Relaxed structures from a DFT study of these cases:
- solid In2(C10H22N2O2)(Me)4 (C10H22N2O2 has SMILES CC(C)(C)N([O-])CCN([O-])C(C)(C)C); molecular crystal, 2 formula units per primitive cell, hypothetical packing copied from the Ga analogue
- gaseous In2(C10H22N2O2)(Me)4 (C10H22N2O2 has SMILES CC(C)(C)N([O-])CCN([O-])C(C)(C)C); 2 formula units per primitive cell, hypothetical packing copied from the Ga analogue

They can include metastable forms, forms that only their symmetry keeps from distorting, and reference structures, such as a clean host or a free molecule. Many lattices were held, and may come from another functional.

The crystal (InC7H17NO), relaxed in rev-vdW-DF2 with the lattice free:
{"group": "C2/c", "cell": {"a": 14.731, "b": 7.739, "c": 17.278, "beta": 93.43}, "sites": [["C", "8f", 0.0168, 0.1927, 0.3614], ["C", "8f", 0.0473, 0.3822, 0.7341], ["C", "8f", 0.1072, 0.3878, 0.5713], ["C", "8f", 0.1395, 0.2516, 0.9325], ["C", "8f", 0.1445, 0.261, 0.6334], ["C", "8f", 0.1662, 0.0892, 0.5946], ["C", "8f", 0.2306, 0.3336, 0.6755], ["H", "8f", 0.016, 0.2442, 0.4207], ["H", "8f", 0.04, 0.3471, 0.5462], ["H", "8f", 0.0489, 0.4953, 0.6956], ["H", "8f", 0.0516, 0.1984, 0.1677], ["H", "8f", 0.0644, 0.2685, 0.3284], ["H", "8f", 0.1006, 0.4006, 0.7812], ["H", "8f", 0.1013, 0.4793, 0.093], ["H", "8f", 0.1063, 0.038, 0.5606], ["H", "8f", 0.1245, 0.3862, 0.9157], ["H", "8f", 0.1272, 0.2348, 0.9942], ["H", "8f", 0.154, 0.3919, 0.524], ["H", "8f", 0.1891, 0.0079, 0.1378], ["H", "8f", 0.2118, 0.2254, 0.9244], ["H", "8f", 0.2159, 0.157, 0.3663], ["H", "8f", 0.2202, 0.1094, 0.5541], ["H", "8f", 0.2208, 0.4638, 0.6994], ["H", "8f", 0.2451, 0.2527, 0.277], ["In", "8f", 0.0575, 0.0765, 0.8582], ["N", "8f", 0.0714, 0.2252, 0.6903], ["O", "8f", 0.1078, 0.0977, 0.7443]]}

A free molecule (14 C, 34 H, 2 In, 2 N and 2 O atoms), relaxed in rev-vdW-DF2:
54
pbc="F F F"
H -1.104 2.334 4.144
H 0.435 2.21 3.28
H -0.433 0.73 3.771
H -2.1 3.801 2.202
H -1.971 3.165 0.538
H -0.506 3.681 1.432
H -3.27 1.848 3.109
H -2.715 0.189 2.786
H -3.368 1.173 1.451
H 3.402 -0.584 -3.454
H 3.281 0.62 -2.163
H 1.937 0.416 -3.319
H 2.158 -2.695 -3.444
H 0.638 -1.77 -3.41
H 0.926 -3.032 -2.185
H 3.843 -2.474 -1.678
H 2.69 -2.617 -0.322
H 3.771 -1.195 -0.45
H 1.125 1.817 1.457
H 0.409 2.141 -0.139
H 2.404 0.87 -0.397
H 1.983 -0.32 0.858
H 1.551 -2.526 2.893
H 0.481 -1.817 4.135
H 1.562 -0.763 3.178
H -2.446 -3.237 0.686
H -3.113 -2.493 2.172
H -3.12 -1.579 0.622
H -0.956 2.979 -2.714
H -0.073 2.128 -4.012
H 0.757 2.529 -2.481
H -3.188 -1.053 -2.38
H -2.107 -1.481 -3.741
H -1.832 -2.192 -2.11
O 0.36 -1.703 -0.301
O -1.59 0.767 -0.069
C -0.56 1.752 3.385
C -1.487 3.189 1.524
C -2.769 1.207 2.368
C 2.706 -0.119 -2.74
C 1.406 -2.244 -2.778
C 3.162 -1.913 -1.021
C 0.604 1.352 0.607
C 1.57 0.304 0.047
C -1.371 1.766 2.084
C 2.089 -1.219 -1.868
C 0.924 -1.657 3.141
C -2.566 -2.296 1.241
C -0.198 2.21 -2.923
C -2.154 -1.297 -2.659
N -0.711 0.838 1.066
N 1.007 -0.612 -0.976
In -0.612 -1.447 1.599
In -0.865 0.322 -2.043
